Relaxed structures: P21/m ZrS3(001) on P42/mnm TiO2(110)

3 cells of ZrS3(001) on 3 of TiO2(110), with [1-10] along [1-10]; the film is strained by +3.0% and −0.4% in the plane and −0.4% along its normal. The learned potential PET-MAD placed the film on the substrate, for up to three pairs of terminations. DFT then relaxed up to 6 Å on each side of the interface, with the rest of the substrate held and the rest of the film rigid, and the same atoms of each slab alone.

The interface (72 O, 54 S, 36 Ti and 18 Zr atoms), relaxed in r2SCAN+rVV10:
180
Lattice="0 6.4877 0 -8.8722 0 0 0 0 60.48" pbc="T T F"
O -8.862 6.484 7.73
O -5.905 6.484 7.73
O -2.947 6.484 7.73
Ti -7.375 0.003 8.792
Ti -4.418 0.003 8.792
Ti -1.461 0.003 8.792
O -7.389 2.026 8.858
O -4.431 2.026 8.858
O -1.474 2.026 8.858
O -7.388 4.46 8.864
O -4.43 4.46 8.864
O -1.473 4.46 8.864
Ti -8.869 3.245 9.186
Ti -5.911 3.245 9.186
Ti -2.954 3.245 9.186
O -5.915 0.003 10.269
O -2.957 0.003 10.269
O 0 0.003 10.269
O -5.915 3.242 10.983
O -2.957 3.242 10.983
O 0 3.242 10.983
Ti -8.861 6.487 12.121
Ti -5.903 6.487 12.121
Ti -2.946 6.487 12.121
O -7.394 1.298 12.23
O -4.436 1.298 12.23
O -1.479 1.298 12.23
O -7.394 5.187 12.229
O -4.437 5.187 12.229
O -1.48 5.187 12.229
Ti -7.394 3.243 12.341
Ti -4.437 3.243 12.341
Ti -1.479 3.243 12.341
O -5.915 3.244 13.517
O -2.957 3.244 13.517
O 0 3.244 13.517
O -5.915 0 14.221
O -2.957 0 14.221
O 0 0 14.221
Ti -7.394 0 15.491
Ti -4.436 0 15.491
Ti -1.479 0 15.491
O -7.394 1.974 15.491
O -4.436 1.974 15.491
O -1.479 1.974 15.491
Ti -5.915 3.244 15.491
Ti -2.957 3.244 15.491
Ti 0 3.244 15.491
O -7.394 4.514 15.491
O -4.436 4.514 15.491
O -1.479 4.514 15.491
O -5.915 0 16.761
O -2.957 0 16.761
O 0 0 16.761
O -5.915 3.244 17.465
O -2.957 3.244 17.465
O 0 3.244 17.465
Ti -5.915 0 18.735
Ti -2.957 0 18.735
Ti 0 0 18.735
O -7.394 1.27 18.735
O -4.436 1.27 18.735
O -1.479 1.27 18.735
Ti -7.394 3.244 18.735
Ti -4.436 3.244 18.735
Ti -1.479 3.244 18.735
O -7.394 5.218 18.735
O -4.436 5.218 18.735
O -1.479 5.218 18.735
O -5.915 3.244 20.005
O -2.957 3.244 20.005
O 0 3.244 20.005
O -5.915 0 20.709
O -2.957 0 20.709
O 0 0 20.709
Ti -7.394 0.07 21.898
Ti -4.436 0.069 21.892
Ti -1.477 0.07 21.895
O -7.394 1.949 21.975
O -4.437 1.95 21.975
O -1.478 1.949 21.974
O -7.395 4.544 21.982
O -4.436 4.544 21.982
O -1.478 4.543 21.983
Ti -5.916 3.301 22.076
Ti -2.958 3.3 22.077
Ti -0.001 3.302 22.078
O -5.916 0.006 23.257
O -2.957 0.005 23.253
O 0 0.003 23.26
O -8.871 3.24 23.934
O -5.919 3.246 23.927
O -2.955 3.24 23.928
Ti -5.915 0.004 25.064
Ti -2.959 6.484 25.057
Ti -0.002 6.478 25.07
O -7.398 1.215 25.374
O -4.431 1.215 25.367
O -1.479 1.215 25.379
Ti -7.396 3.239 25.395
Ti -4.434 3.244 25.389
Ti -1.478 3.236 25.402
O -7.388 5.267 25.373
O -4.438 5.267 25.362
O -1.482 5.267 25.365
O -5.911 3.213 26.452
O -2.961 3.253 26.455
O 0 3.265 26.468
S -0.573 6.122 29.045
S -4.751 0.151 29.051
S -3.526 1.823 29.125
S -7.678 2.307 29.129
S -1.798 4.454 29.129
S -6.495 4.001 29.178
Zr -5.617 2.062 30.679
Zr -8.579 4.217 30.679
Zr -2.662 6.383 30.651
S -1.184 2.054 31.539
S -4.138 4.221 31.542
S -7.099 6.384 31.542
S -4.135 0.964 32.521
S -7.099 3.137 32.538
S -1.187 5.314 32.521
Zr -8.576 0.975 33.397
Zr -2.661 3.138 33.397
Zr -5.619 5.3 33.397
S -6.488 0.742 34.949
S -0.573 2.905 34.949
S -3.53 5.067 34.949
S -1.784 1.23 34.973
S -4.742 3.393 34.973
S -7.699 5.555 34.973
S -4.211 0.825 37.99
S -8.374 1.311 38.014
S -7.168 2.988 37.99
S -2.459 3.473 38.014
S -1.253 5.15 37.99
S -5.417 5.636 38.014
Zr -6.285 1.077 39.567
Zr -0.37 3.24 39.567
Zr -3.328 5.402 39.567
S -1.852 1.076 40.443
S -4.81 3.239 40.443
S -7.767 5.401 40.443
S -7.765 2.159 41.425
S -1.85 4.322 41.425
S -4.808 6.484 41.425
Zr -3.332 2.157 42.303
Zr -6.289 4.32 42.303
Zr -0.374 6.482 42.303
S -2.454 0.25 43.878
S -1.243 1.925 43.855
S -5.412 2.413 43.878
S -4.2 4.087 43.855
S -8.369 4.575 43.878
S -7.158 6.25 43.855
S -0.172 0.331 46.92
S -7.839 2.007 46.896
S -3.129 2.493 46.92
S -1.924 4.17 46.896
S -6.087 4.656 46.92
S -4.881 6.333 46.896
Zr -6.955 0.097 48.473
Zr -1.04 2.259 48.473
Zr -3.998 4.422 48.473
S -2.52 0.096 49.359
S -5.478 2.258 49.359
S -8.435 4.421 49.359
S -8.433 1.18 50.321
S -2.518 3.343 50.321
S -5.476 5.505 50.321
Zr -3.999 1.179 51.215
Zr -6.957 3.341 51.215
Zr -1.042 5.504 51.215
S -1.912 0.94 52.774
S -6.081 1.428 52.788
S -4.87 3.103 52.774
S -0.166 3.59 52.788
S -7.827 5.265 52.774
S -3.123 5.753 52.788

The strained slab of P21/m ZrS3(001) alone (54 S and 18 Zr atoms), relaxed in r2SCAN+rVV10:
72
Lattice="0 6.4877 0 -8.8722 0 0 0 0 38.4" pbc="T T F"
S -4.75 0.147 7.367
S -3.526 1.817 7.372
S -7.707 2.31 7.367
S -6.483 3.98 7.372
S -1.792 4.472 7.367
S -0.568 6.142 7.372
Zr -5.618 2.062 8.931
Zr -8.575 4.224 8.931
Zr -2.66 6.387 8.931
S -1.182 2.06 9.806
S -4.139 4.223 9.806
S -7.097 6.385 9.806
S -4.139 0.98 10.788
S -7.096 3.142 10.788
S -1.181 5.305 10.788
Zr -8.575 0.978 11.662
Zr -2.66 3.141 11.662
Zr -5.618 5.303 11.662
S -6.486 0.745 13.214
S -1.783 1.233 13.238
S -0.571 2.908 13.214
S -4.74 3.396 13.238
S -3.529 5.07 13.214
S -7.698 5.559 13.238
S -4.21 0.828 16.255
S -8.373 1.314 16.279
S -7.167 2.991 16.255
S -2.458 3.477 16.279
S -1.252 5.153 16.255
S -5.415 5.639 16.279
Zr -6.284 1.08 17.832
Zr -0.369 3.243 17.832
Zr -3.326 5.405 17.832
S -1.851 1.079 18.708
S -4.809 3.242 18.708
S -7.766 5.404 18.708
S -4.806 0 19.69
S -7.764 2.162 19.69
S -1.849 4.325 19.69
Zr -3.33 2.16 20.568
Zr -6.288 4.323 20.568
Zr -0.373 6.486 20.568
S -2.453 0.253 22.143
S -1.242 1.928 22.12
S -5.41 2.416 22.143
S -4.199 4.09 22.12
S -8.368 4.578 22.143
S -7.157 6.253 22.12
S -0.171 0.334 25.185
S -7.837 2.01 25.161
S -3.128 2.496 25.185
S -1.923 4.173 25.161
S -6.086 4.659 25.185
S -4.88 6.336 25.161
Zr -6.954 0.1 26.738
Zr -1.039 2.262 26.738
Zr -3.997 4.425 26.738
S -2.519 0.099 27.625
S -5.476 2.261 27.625
S -8.434 4.424 27.625
S -8.432 1.183 28.586
S -2.517 3.346 28.586
S -5.474 5.508 28.586
Zr -3.998 1.182 29.48
Zr -6.955 3.344 29.48
Zr -1.041 5.507 29.48
S -1.911 0.943 31.039
S -4.868 3.106 31.039
S -7.826 5.269 31.039
S -6.079 1.431 31.053
S -0.165 3.593 31.053
S -3.122 5.756 31.053
